Relaxed surfaces of V12Al3C8 (P63/mcm)

Miller indices refer to the conventional cell with roughly a = 5.0 Å, c = 22.6 Å. A slab's termination, or an adsorbate's site, needn't be the most stable one. Unless it was free, the lattice is the bulk crystal's, which may come from another functional.

A (11-20) slab (30 Al, 80 C and 120 V atoms), relaxed in r2SCAN:
230
Lattice="8.7202 0 0 0 22.5972 0 0 0 31.3866" pbc="T T F"
Al 0 5.649 7.489
Al 2.895 5.649 7.531
Al 5.825 5.649 7.531
V 1.413 3.531 8.395
V 7.307 3.531 8.395
V 1.413 7.768 8.395
V 7.307 7.768 8.395
V 4.36 3.546 8.453
V 4.36 7.753 8.453
C 0 2.25 8.926
C 0 9.048 8.926
C 2.902 2.347 8.957
C 5.818 2.347 8.957
C 2.902 8.951 8.957
C 5.818 8.951 8.957
V 1.535 1.317 9.895
V 7.185 1.317 9.895
V 1.535 9.981 9.895
V 7.185 9.981 9.895
V 4.36 1.21 9.974
Al 1.435 5.649 9.983
Al 4.36 5.649 10.002
Al 7.285 5.649 9.983
V 4.36 10.089 9.974
C 2.86 11.362 10.578
C 5.86 11.362 10.578
C 2.86 22.534 10.578
C 5.86 22.534 10.578
V 0 3.456 10.697
V 2.916 3.51 10.729
V 5.805 3.51 10.729
V 0 7.843 10.697
V 2.916 7.788 10.729
V 5.805 7.788 10.729
C 1.461 2.391 11.548
C 4.36 2.375 11.547
C 7.259 2.391 11.548
C 1.461 8.907 11.548
C 4.36 8.924 11.547
C 7.259 8.907 11.548
V 4.36 12.393 11.552
V 1.573 12.469 11.63
V 7.148 12.469 11.63
V 1.573 21.427 11.63
V 7.148 21.427 11.63
V 4.36 21.503 11.552
C 0 13.7 12.192
C 2.913 13.731 12.24
C 5.808 13.731 12.24
C 0 20.196 12.192
C 2.913 20.165 12.24
C 5.808 20.165 12.24
V 2.853 1.207 12.343
V 5.868 1.207 12.343
V 2.853 10.091 12.343
V 5.868 10.091 12.343
Al 0 5.649 12.389
Al 2.926 5.649 12.429
Al 5.795 5.649 12.429
V 0 1.245 12.476
V 0 10.053 12.476
V 1.437 14.741 13.136
V 4.36 14.677 13.139
V 7.283 14.741 13.136
V 1.437 19.155 13.136
V 4.36 19.218 13.139
V 7.283 19.155 13.136
C 1.45 -0.001 13.188
C 7.27 -0.001 13.188
V 4.36 3.443 13.208
V 1.455 3.521 13.199
V 7.266 3.521 13.199
V 1.455 7.777 13.199
V 7.266 7.777 13.199
V 4.36 7.855 13.208
C 1.45 11.299 13.188
C 7.27 11.299 13.188
V 0 12.523 13.915
Al 0 16.948 13.899
Al 2.917 16.948 13.874
Al 5.803 16.948 13.874
V 0 21.373 13.915
C 2.907 2.407 14.047
C 5.814 2.407 14.047
C 2.907 8.891 14.047
C 5.814 8.891 14.047
C 0 2.415 14.054
C 0 8.884 14.054
V 2.833 12.508 14.067
V 5.887 12.508 14.067
V 2.833 21.388 14.067
V 5.887 21.388 14.067
V 1.538 1.231 14.824
V 7.182 1.231 14.824
V 1.538 10.068 14.824
V 7.182 10.068 14.824
C 1.454 13.702 14.832
C 4.36 13.71 14.824
C 7.267 13.702 14.832
C 1.454 20.194 14.832
C 4.36 20.186 14.824
C 7.267 20.194 14.832
Al 4.36 5.649 14.915
V 4.36 1.242 14.995
Al 1.437 5.649 14.952
Al 7.283 5.649 14.952
V 4.36 10.056 14.995
C 2.903 0 15.693
C 5.817 0 15.693
V 0 3.449 15.722
V 2.901 3.521 15.718
V 5.819 3.521 15.718
V 0 7.849 15.722
V 2.901 7.777 15.718
V 5.819 7.777 15.718
C 2.903 11.299 15.693
C 5.817 11.299 15.693
V 0 14.748 15.665
V 2.901 14.82 15.668
V 5.819 14.82 15.668
V 0 19.148 15.665
V 2.901 19.076 15.668
V 5.819 19.076 15.668
V 4.36 12.541 16.392
Al 1.437 16.948 16.434
Al 7.283 16.948 16.434
V 4.36 21.355 16.392
Al 4.36 16.948 16.472
C 1.454 2.403 16.555
C 4.36 2.412 16.562
C 7.267 2.403 16.555
C 1.454 8.895 16.555
C 4.36 8.887 16.562
C 7.267 8.895 16.555
V 1.538 12.529 16.562
V 7.182 12.529 16.562
V 1.538 21.366 16.562
V 7.182 21.366 16.562
V 2.833 1.21 17.319
V 5.887 1.21 17.319
V 2.833 10.089 17.319
V 5.887 10.089 17.319
C 0 13.714 17.332
C 2.907 13.706 17.34
C 5.814 13.706 17.34
C 0 20.182 17.332
C 2.907 20.19 17.34
C 5.814 20.19 17.34
V 0 1.225 17.471
Al 0 5.649 17.487
Al 2.917 5.649 17.512
Al 5.803 5.649 17.512
V 0 10.074 17.471
C 1.45 0.001 18.198
C 7.27 0.001 18.198
V 4.36 3.379 18.248
V 4.36 7.92 18.248
C 1.45 11.298 18.198
C 7.27 11.298 18.198
V 4.36 14.742 18.178
V 1.455 14.82 18.188
V 7.266 14.82 18.188
V 1.455 19.076 18.188
V 7.266 19.076 18.188
V 4.36 19.154 18.178
V 1.437 3.442 18.251
V 7.283 3.442 18.251
V 1.437 7.856 18.251
V 7.283 7.856 18.251
V 0 12.544 18.911
V 0 21.352 18.911
V 2.853 12.506 19.044
V 5.868 12.506 19.044
Al 0 16.948 18.998
Al 2.926 16.948 18.958
Al 5.795 16.948 18.958
V 2.853 21.39 19.044
V 5.868 21.39 19.044
C 2.913 2.432 19.147
C 5.808 2.432 19.147
C 2.913 8.867 19.147
C 5.808 8.867 19.147
C 0 2.401 19.195
C 0 8.898 19.195
V 4.36 1.095 19.834
V 1.573 1.17 19.757
V 7.148 1.17 19.757
V 1.573 10.128 19.757
V 7.148 10.128 19.757
V 4.36 10.204 19.834
C 1.461 13.69 19.839
C 4.36 13.673 19.839
C 7.259 13.69 19.839
C 1.461 20.206 19.839
C 4.36 20.222 19.839
C 7.259 20.206 19.839
V 0 14.754 20.69
V 2.916 14.809 20.657
V 5.805 14.809 20.657
V 0 19.142 20.69
V 2.916 19.087 20.657
V 5.805 19.087 20.657
C 2.86 0.063 20.808
C 5.86 0.063 20.808
C 2.86 11.236 20.808
C 5.86 11.236 20.808
V 4.36 12.509 21.413
Al 1.435 16.948 21.403
Al 4.36 16.948 21.385
Al 7.285 16.948 21.403
V 4.36 21.387 21.413
V 1.535 12.616 21.491
V 7.185 12.616 21.491
V 1.535 21.28 21.491
V 7.185 21.28 21.491
C 2.902 13.646 22.43
C 5.818 13.646 22.43
C 2.902 20.25 22.43
C 5.818 20.25 22.43
C 0 13.549 22.461
C 0 20.347 22.461
V 4.36 14.844 22.933
V 4.36 19.052 22.933
V 1.413 14.829 22.992
V 7.307 14.829 22.992
V 1.413 19.066 22.992
V 7.307 19.066 22.992
Al 0 16.948 23.897
Al 2.895 16.948 23.856
Al 5.825 16.948 23.856

A (11-24) slab (30 Al, 80 C and 120 V atoms), relaxed in r2SCAN:
230
Lattice="8.7202 0 0 0 24.7391 0 0 0 26.6285" pbc="T T F"
V 1.415 5.987 7.42
V 7.305 5.987 7.42
V 4.36 5.913 7.519
V 0 8.469 7.677
V 1.412 11.001 7.844
V 7.308 11.001 7.844
Al 1.429 3.338 8.016
Al 4.36 3.31 7.999
Al 7.291 3.338 8.016
C 4.36 24.406 8.037
V 0 1.027 8.121
V 2.942 1.045 8.053
V 5.778 1.045 8.053
C 1.458 24.476 8.106
C 7.262 24.476 8.106
C 2.919 6.69 8.433
C 5.801 6.69 8.433
C 0 6.713 8.528
C 1.484 9.254 8.614
C 7.236 9.254 8.614
C 1.5 21.622 8.612
C 7.221 21.622 8.612
V 0 23.026 8.579
V 2.827 23.16 8.553
V 5.893 23.16 8.553
C 2.827 11.76 8.847
C 5.893 11.76 8.847
C 0 11.959 8.778
C 4.36 18.833 9.14
V 2.788 20.184 9.127
V 5.933 20.184 9.127
V 0 20.287 9.09
C 1.448 18.779 9.18
C 7.273 18.779 9.18
Al 1.442 15.234 9.474
Al 4.36 15.203 9.485
Al 7.278 15.234 9.474
V 2.91 4.97 9.638
V 5.81 4.97 9.638
V 1.57 7.48 9.643
V 7.15 7.48 9.643
V 2.931 17.502 9.593
V 5.79 17.502 9.593
V 0 17.553 9.625
V 0 5.074 9.67
V 4.36 7.378 9.834
V 0 10.123 9.917
V 4.36 12.337 9.91
V 2.787 10.011 9.97
V 5.933 10.011 9.97
V 1.436 12.498 10.038
V 7.285 12.498 10.038
V 4.36 0.075 10.138
V 1.443 0.114 10.193
V 7.278 0.114 10.193
Al 0 2.43 10.341
Al 2.923 2.403 10.339
Al 5.797 2.403 10.339
C 0 23.479 10.483
C 2.898 23.493 10.491
C 5.822 23.493 10.491
V 1.507 22.083 10.738
V 7.213 22.083 10.738
C 1.451 5.706 10.835
C 4.36 5.697 10.838
C 7.269 5.706 10.835
V 4.36 22.062 10.866
C 2.906 8.244 10.981
C 5.815 8.244 10.981
C 2.91 20.632 11.017
C 5.81 20.632 11.017
C 4.36 10.794 11.112
C 1.455 10.817 11.173
C 7.265 10.817 11.173
V 4.36 19.222 11.202
V 1.527 19.168 11.347
V 7.194 19.168 11.347
C 0 17.765 11.563
C 2.908 17.772 11.569
C 5.813 17.772 11.569
Al 0 14.129 11.725
Al 2.939 14.132 11.665
Al 5.781 14.132 11.665
V 1.463 4.01 11.943
V 7.257 4.01 11.943
V 1.46 16.416 11.901
V 7.26 16.416 11.901
V 4.36 16.48 11.918
V 4.36 4.072 11.98
V 2.81 6.475 12
V 5.91 6.475 12
V 4.36 9.102 12.122
V 0 6.388 12.167
V 1.554 9.025 12.304
V 7.167 9.025 12.304
V 0 11.421 12.375
V 2.921 11.495 12.361
V 5.799 11.495 12.361
V 0 23.78 12.433
V 2.905 23.852 12.456
V 5.815 23.852 12.456
Al 1.441 1.381 12.628
Al 4.36 1.392 12.588
Al 7.279 1.381 12.628
C 1.454 22.484 12.766
C 4.36 22.49 12.777
C 7.266 22.484 12.766
V 2.824 21.089 13.005
V 5.896 21.089 13.005
C 0 4.699 13.15
C 2.915 4.701 13.156
C 5.805 4.701 13.156
V 0 21.031 13.159
C 1.458 7.247 13.314
C 7.263 7.247 13.314
C 1.458 19.616 13.314
C 7.262 19.616 13.314
C 0 9.794 13.478
C 2.915 9.793 13.472
C 5.805 9.793 13.472
V 0 18.201 13.47
V 2.824 18.143 13.623
V 5.896 18.143 13.623
C 1.454 16.748 13.862
C 4.36 16.742 13.852
C 7.266 16.748 13.862
Al 1.441 13.112 14.001
Al 4.36 13.101 14.04
Al 7.279 13.112 14.001
V 2.905 15.381 14.173
V 5.815 15.381 14.173
V 0 15.452 14.196
V 2.921 2.999 14.267
V 5.799 2.999 14.267
V 0 3.072 14.253
V 1.554 5.469 14.324
V 7.167 5.469 14.324
V 4.36 5.391 14.507
V 0 8.105 14.462
V 2.81 8.018 14.629
V 5.91 8.018 14.629
V 4.36 10.421 14.648
V 1.463 10.483 14.686
V 7.257 10.483 14.686
V 1.46 22.816 14.727
V 4.36 22.752 14.711
V 7.26 22.816 14.727
Al 0 0.364 14.903
Al 2.939 0.361 14.964
Al 5.781 0.361 14.964
C 0 21.467 15.066
C 2.908 21.461 15.059
C 5.813 21.461 15.059
V 1.527 20.064 15.281
V 7.194 20.064 15.281
V 4.36 20.01 15.427
C 1.455 3.677 15.456
C 4.36 3.699 15.517
C 7.265 3.677 15.456
C 2.906 6.249 15.647
C 5.815 6.249 15.647
C 2.91 18.601 15.612
C 5.81 18.601 15.612
C 1.451 8.788 15.793
C 4.36 8.796 15.79
C 7.269 8.788 15.793
V 4.36 17.17 15.763
V 1.507 17.149 15.89
V 7.213 17.149 15.89
C 2.898 15.739 16.137
C 5.822 15.739 16.137
C 0 15.753 16.146
Al 0 12.063 16.287
Al 2.923 12.09 16.29
Al 5.797 12.09 16.29
V 1.443 14.379 16.436
V 7.278 14.379 16.436
V 4.36 14.419 16.491
V 1.436 1.996 16.591
V 7.285 1.996 16.591
V 4.36 2.156 16.719
V 0 4.37 16.711
V 2.787 4.483 16.659
V 5.933 4.483 16.659
V 4.36 7.115 16.795
V 1.57 7.014 16.985
V 7.15 7.014 16.985
V 0 9.419 16.958
V 2.91 9.523 16.991
V 5.81 9.523 16.991
V 0 21.679 17.003
V 2.931 21.73 17.036
V 5.79 21.73 17.036
Al 4.36 24.029 17.144
Al 1.442 23.998 17.155
Al 7.278 23.998 17.155
C 1.448 20.453 17.448
C 7.273 20.453 17.448
V 0 18.945 17.539
V 2.788 19.048 17.502
V 5.933 19.048 17.502
C 4.36 20.4 17.489
C 2.827 2.733 17.782
C 5.893 2.733 17.782
C 0 2.534 17.85
C 1.484 5.239 18.015
C 7.236 5.239 18.015
C 1.5 17.61 18.017
C 7.221 17.61 18.017
C 0 7.781 18.1
V 2.827 16.072 18.075
V 5.893 16.072 18.075
V 0 16.206 18.05
C 2.919 7.804 18.196
C 5.801 7.804 18.196
V 0 13.466 18.507
C 1.458 14.756 18.523
C 7.262 14.756 18.523
Al 1.429 11.155 18.613
Al 4.36 11.184 18.629
Al 7.291 11.155 18.613
V 2.942 13.448 18.575
V 5.778 13.448 18.575
C 4.36 14.826 18.591
V 1.412 3.492 18.785
V 7.308 3.492 18.785
V 0 6.025 18.951
V 4.36 8.581 19.109
V 1.415 8.506 19.209
V 7.305 8.506 19.209

A (11-23) slab (30 Al, 80 C and 120 V atoms), relaxed in r2SCAN with the first 94 atoms held:
230
Lattice="8.7202 0 0 4.3601 23.8257 0 0 0 27.8667" pbc="T T F"
V 7.172 19.98 11.538
V 10.268 19.98 11.538
C 5.813 18.617 11.91
C 8.72 18.617 11.909
C 11.628 18.617 11.91
Al 2.926 3.227 12.087
Al 5.794 3.227 12.087
Al 8.72 3.237 12.055
V 4.36 0.879 12.175
V 1.453 0.951 12.199
V 7.267 0.951 12.199
C 4.36 11.67 12.242
C 7.268 11.669 12.243
C 10.173 11.669 12.243
C 1.453 6.571 12.307
C 4.36 6.571 12.309
C 7.268 6.571 12.307
C 2.907 9.12 12.275
C 5.813 9.12 12.275
V 7.267 17.289 12.351
V 10.174 17.289 12.351
V 4.36 17.361 12.375
Al 2.926 15.014 12.463
Al 5.794 15.014 12.463
Al 8.72 15.003 12.495
C 4.36 23.449 12.641
C 7.268 23.449 12.64
C 10.173 23.449 12.64
V 5.908 22.086 13.012
V 11.532 22.086 13.012
V 8.72 22.034 13.168
V 2.812 7.437 13.424
V 5.908 7.437 13.424
V 4.36 10.058 13.358
V 8.72 12.393 13.369
V 2.907 12.465 13.393
V 5.813 12.465 13.393
V 1.453 4.977 13.545
V 7.267 4.977 13.545
V 7.172 10.006 13.513
V 10.268 10.006 13.513
C 7.267 20.634 13.469
C 10.174 20.634 13.469
V 4.36 5.049 13.569
V 8.72 7.385 13.58
V 8.72 19.234 13.77
V 5.908 19.182 13.926
V 11.532 19.182 13.926
C 4.36 17.819 14.297
C 7.268 17.819 14.298
C 10.173 17.819 14.298
Al 4.36 2.439 14.443
Al 1.434 2.429 14.474
Al 7.286 2.429 14.474
V 8.72 0.081 14.563
V 2.907 0.153 14.587
V 5.813 0.153 14.587
C 2.907 10.871 14.63
C 5.813 10.871 14.63
C 8.72 10.872 14.629
C 2.907 5.773 14.695
C 5.813 5.773 14.695
C 8.72 5.773 14.696
C 7.267 8.322 14.663
C 10.174 8.322 14.663
V 5.813 16.491 14.738
V 11.627 16.491 14.738
V 8.72 16.563 14.763
Al 4.36 14.205 14.883
Al 7.286 14.216 14.851
Al 10.154 14.216 14.851
C 5.813 22.651 15.027
C 8.72 22.651 15.028
C 11.628 22.651 15.027
V 7.172 21.288 15.399
V 10.268 21.288 15.399
V 4.36 21.236 15.555
V 8.72 9.26 15.745
V 1.548 6.639 15.812
V 7.172 6.639 15.812
V 4.36 11.595 15.756
V 7.267 11.667 15.781
V 10.174 11.667 15.781
V 2.907 4.179 15.932
V 5.813 4.179 15.932
V 2.812 9.208 15.901
V 5.908 9.208 15.901
C 5.813 19.836 15.856
C 11.627 19.836 15.856
V 8.72 4.252 15.956
V 4.36 6.587 15.967
V 4.36 18.436 16.158
V 7.172 18.384 16.313
V 10.268 18.384 16.313
Al 2.919 4.707 7.43
Al 5.802 4.707 7.43
Al 8.72 4.734 7.39
V 1.411 2.443 7.624
V 7.309 2.443 7.624
C 8.72 1.059 7.736
V 4.36 2.428 7.667
C 2.9 1.141 7.792
C 5.82 1.141 7.792
V 8.72 23.569 8.408
V 5.893 23.697 8.368
V 11.547 23.697 8.368
C 7.22 22.17 8.584
C 10.22 22.17 8.584
V 1.454 6.475 8.877
V 7.266 6.475 8.877
V 7.3 11.615 8.908
V 10.14 11.615 8.908
V 4.36 6.426 8.967
V 8.72 9.1 8.958
V 5.931 20.787 9.24
V 11.509 20.787 9.24
V 8.72 20.889 9.193
C 4.36 19.44 9.382
C 7.272 19.393 9.431
C 10.169 19.393 9.431
V 2.911 1.706 9.834
V 5.809 1.706 9.834
V 8.72 1.663 9.791
Al 1.426 4 9.772
Al 4.36 3.97 9.791
Al 7.295 4 9.772
C 2.929 7.368 9.84
C 5.791 7.368 9.84
C 7.228 9.93 9.818
C 10.213 9.93 9.818
C 8.72 12.643 9.752
C 8.72 7.397 9.887
C 2.839 12.43 9.855
C 5.882 12.43 9.855
V 5.789 18.158 9.965
V 8.72 18.216 9.997
V 11.652 18.158 9.965
Al 4.36 15.845 10.133
Al 7.277 15.883 10.082
Al 10.164 15.883 10.082
C 1.461 0.388 10.272
C 4.36 0.375 10.261
C 7.259 0.388 10.272
V 7.214 22.836 10.653
V 10.227 22.836 10.653
V 4.36 22.828 10.788
V 4.36 13.089 10.881
V 1.586 8.234 10.97
V 7.134 8.234 10.97
V 8.72 10.898 11.037
V 7.282 13.257 10.972
V 10.159 13.257 10.972
V 2.795 10.786 11.118
V 5.925 10.786 11.118
C 5.809 21.42 11.081
C 11.632 21.42 11.081
V 2.906 5.748 11.19
V 5.814 5.748 11.19
V 8.72 5.866 11.201
V 4.36 8.159 11.164
V 4.36 20.027 11.397
C 5.809 17.021 16.677
C 8.72 17.048 16.684
C 11.632 17.021 16.677
Al 8.72 1.584 16.846
Al 2.933 1.595 16.922
Al 5.788 1.595 16.922
V 8.72 23.03 16.94
C 4.36 10.074 17.011
C 7.269 10.062 17.012
C 10.171 10.062 17.012
V 5.799 23.1 16.975
V 11.641 23.1 16.975
C 1.458 4.977 17.071
C 4.36 4.991 17.113
C 7.262 4.977 17.071
C 2.907 7.526 17.066
C 5.813 7.526 17.066
V 7.28 15.708 17.123
V 10.161 15.708 17.123
Al 2.921 13.41 17.218
Al 5.799 13.41 17.218
Al 8.72 13.381 17.229
V 4.36 15.753 17.167
C 7.274 21.852 17.506
C 10.167 21.852 17.506
C 4.36 21.819 17.552
V 8.72 20.362 17.747
V 5.932 20.464 17.703
V 11.509 20.464 17.703
V 4.36 8.489 18.147
V 8.72 10.788 18.124
V 2.908 10.906 18.143
V 5.812 10.906 18.143
V 2.794 5.851 18.207
V 5.926 5.851 18.207
V 1.43 3.395 18.273
V 7.29 3.395 18.273
V 8.72 5.73 18.292
V 1.581 8.398 18.349
V 7.139 8.398 18.349
V 4.36 3.557 18.401
C 7.217 19.078 18.357
C 10.223 19.078 18.357
V 8.72 17.683 18.537
V 5.89 17.548 18.582
V 11.551 17.548 18.582
C 7.262 16.286 19.162
C 10.179 16.286 19.162
C 4.36 16.356 19.219
V 2.94 14.985 19.347
V 5.78 14.985 19.347
V 8.72 15.001 19.283
C 2.817 4.135 19.445
C 5.903 4.135 19.445
C 8.72 9.239 19.395
C 8.72 3.963 19.52
C 1.494 6.699 19.516
C 7.226 6.699 19.516
C 2.923 9.291 19.487
C 5.798 9.291 19.487
Al 4.36 12.727 19.617
Al 7.293 12.69 19.614
Al 10.147 12.69 19.614
V 4.36 10.164 20.319
V 1.406 4.994 20.392
V 7.314 4.994 20.392
V 8.72 7.55 20.378
V 7.308 10.079 20.428
V 10.132 10.079 20.428

A (11-23) slab (30 Al, 80 C and 120 V atoms), relaxed in r2SCAN with the first 112 atoms held:
230
Lattice="8.7202 0 0 4.3601 23.8257 0 0 0 28.7334" pbc="T T F"
V 5.908 22.086 11.522
V 11.532 22.086 11.522
V 8.72 22.034 11.678
V 2.812 7.437 11.935
V 5.908 7.437 11.935
V 4.36 10.058 11.868
V 8.72 12.393 11.879
V 2.907 12.465 11.903
V 5.813 12.465 11.903
V 7.172 10.006 12.024
V 10.268 10.006 12.024
C 7.267 20.634 11.979
C 10.174 20.634 11.979
V 1.453 4.977 12.055
V 4.36 5.049 12.079
V 7.267 4.977 12.055
V 8.72 7.385 12.09
V 8.72 19.234 12.281
V 5.908 19.182 12.436
V 11.532 19.182 12.436
C 4.36 17.819 12.807
C 7.268 17.819 12.808
C 10.173 17.819 12.808
Al 1.434 2.429 12.985
Al 4.36 2.439 12.953
Al 7.286 2.429 12.985
V 8.72 0.081 13.073
V 2.907 0.153 13.097
V 5.813 0.153 13.097
C 2.907 10.871 13.141
C 5.813 10.871 13.141
C 8.72 10.872 13.139
C 2.907 5.773 13.205
C 5.813 5.773 13.205
C 8.72 5.773 13.206
C 7.267 8.322 13.173
C 10.174 8.322 13.173
V 5.813 16.491 13.249
V 11.627 16.491 13.249
V 8.72 16.563 13.273
Al 4.36 14.205 13.393
Al 7.286 14.216 13.361
Al 10.154 14.216 13.361
C 5.813 22.651 13.538
C 8.72 22.651 13.539
C 11.628 22.651 13.538
V 7.172 21.288 13.91
V 10.268 21.288 13.91
V 4.36 21.236 14.065
V 1.548 6.639 14.322
V 7.172 6.639 14.322
V 8.72 9.26 14.256
V 4.36 11.595 14.267
V 7.267 11.667 14.291
V 10.174 11.667 14.291
V 2.907 4.179 14.443
V 5.813 4.179 14.443
V 2.812 9.208 14.411
V 5.908 9.208 14.411
C 5.813 19.836 14.367
C 11.627 19.836 14.367
V 8.72 4.252 14.467
V 4.36 6.587 14.478
V 4.36 18.436 14.668
V 7.172 18.384 14.824
V 10.268 18.384 14.824
C 5.813 17.021 15.196
C 8.72 17.021 15.195
C 11.628 17.021 15.196
Al 8.72 1.641 15.34
Al 2.926 1.631 15.372
Al 5.794 1.631 15.372
C 4.36 10.074 15.527
C 7.268 10.073 15.528
C 10.173 10.073 15.528
V 8.72 23.109 15.46
V 5.813 23.181 15.485
V 11.627 23.181 15.485
C 1.453 4.975 15.593
C 4.36 4.975 15.594
C 7.268 4.975 15.593
C 2.907 7.524 15.56
C 5.813 7.524 15.56
V 7.267 15.693 15.636
V 10.174 15.693 15.636
Al 2.926 13.418 15.749
Al 5.794 13.418 15.749
V 4.36 15.765 15.66
Al 8.72 13.407 15.781
C 4.36 21.853 15.926
C 7.268 21.854 15.925
C 10.173 21.854 15.925
V 5.908 20.491 16.297
V 11.532 20.491 16.297
V 8.72 20.438 16.453
V 4.36 8.462 16.643
V 2.812 5.841 16.71
V 5.908 5.841 16.71
V 8.72 10.797 16.654
V 2.907 10.869 16.678
V 5.813 10.869 16.678
V 1.453 3.381 16.83
V 7.267 3.381 16.83
V 1.548 8.41 16.799
V 7.172 8.41 16.799
C 7.267 19.038 16.754
C 10.174 19.038 16.754
V 4.36 3.454 16.854
V 8.72 5.789 16.865
V 8.72 17.638 17.056
V 5.908 17.586 17.211
V 11.532 17.586 17.211
V 1.322 6.539 7.517
V 7.398 6.539 7.517
V 4.36 6.402 7.615
Al 4.36 3.84 8.248
Al 1.466 3.886 8.211
Al 7.254 3.886 8.211
C 2.885 7.397 8.355
C 5.835 7.397 8.355
C 8.72 7.64 8.393
V 2.939 1.619 8.483
V 5.781 1.619 8.483
V 8.72 1.616 8.543
C 4.36 0.25 8.612
C 1.457 0.329 8.674
C 7.263 0.329 8.674
V 4.36 22.764 9.304
V 7.193 22.896 9.257
V 10.248 22.896 9.257
C 5.861 21.373 9.48
C 11.58 21.373 9.48
V 8.72 5.824 9.602
V 1.53 8.088 9.595
V 7.19 8.088 9.595
V 2.939 5.737 9.665
V 5.782 5.737 9.665
V 4.36 8.179 9.676
V 2.887 10.855 9.819
V 5.833 10.855 9.819
V 7.149 19.994 10.137
V 10.291 19.994 10.137
V 4.36 20.094 10.087
C 5.808 18.6 10.329
C 8.72 18.644 10.276
C 11.633 18.6 10.329
Al 2.919 3.221 10.622
Al 5.801 3.221 10.622
Al 8.72 3.25 10.596
V 1.44 0.926 10.709
V 4.36 0.882 10.662
V 7.28 0.926 10.709
C 2.869 9.14 10.738
C 5.851 9.14 10.738
C 4.36 11.823 10.656
C 1.453 6.549 10.809
C 7.268 6.549 10.809
C 4.36 6.587 10.829
C 7.212 11.704 10.775
C 10.228 11.704 10.775
V 4.36 17.423 10.894
V 7.291 17.364 10.861
V 10.15 17.364 10.861
Al 2.916 15.086 10.989
Al 5.804 15.086 10.989
Al 8.72 15.061 11.014
C 4.36 23.416 11.153
C 7.272 23.444 11.158
C 10.169 23.444 11.158
C 4.36 16.25 17.582
C 7.272 16.224 17.575
C 10.169 16.224 17.575
Al 4.36 0.799 17.729
Al 1.439 0.763 17.751
Al 7.282 0.763 17.751
V 4.36 22.242 17.839
C 2.909 9.266 17.911
C 5.811 9.266 17.911
C 8.72 9.278 17.912
V 7.289 22.308 17.874
V 10.151 22.308 17.874
C 2.906 4.064 18.01
C 5.815 4.064 18.01
C 1.446 6.723 17.963
C 7.274 6.723 17.963
V 2.919 14.912 18.022
V 5.801 14.912 18.022
C 8.72 4.117 18.056
Al 4.36 12.58 18.132
Al 7.281 12.613 18.119
Al 10.16 12.613 18.119
V 8.72 14.956 18.066
C 5.808 21.066 18.406
C 11.632 21.066 18.406
C 8.72 21.025 18.458
V 4.36 19.568 18.647
V 7.149 19.672 18.599
V 10.291 19.672 18.599
V 4.36 5.026 19.009
V 1.61 5.08 19
V 7.11 5.08 19
V 4.36 9.977 19.025
V 8.72 7.706 19.054
V 7.271 10.11 19.05
V 10.17 10.11 19.05
V 2.782 7.614 19.23
V 5.938 7.614 19.23
C 5.863 18.286 19.255
C 11.578 18.286 19.255
V 4.36 16.893 19.433
V 7.191 16.757 19.479
V 10.249 16.757 19.479
C 2.902 15.494 20.06
C 5.818 15.494 20.06
C 8.72 15.566 20.116
V 4.36 14.207 20.181
V 7.3 14.196 20.246
V 10.141 14.196 20.246
C 2.958 5.798 20.267
C 5.762 5.798 20.267
C 4.36 8.446 20.326
C 7.282 8.484 20.382
C 10.159 8.484 20.382
Al 2.931 11.899 20.519
Al 5.79 11.899 20.519
Al 8.72 11.94 20.518
V 4.36 6.642 21.147
V 8.72 9.381 21.215
V 2.923 9.3 21.316
V 5.797 9.3 21.316
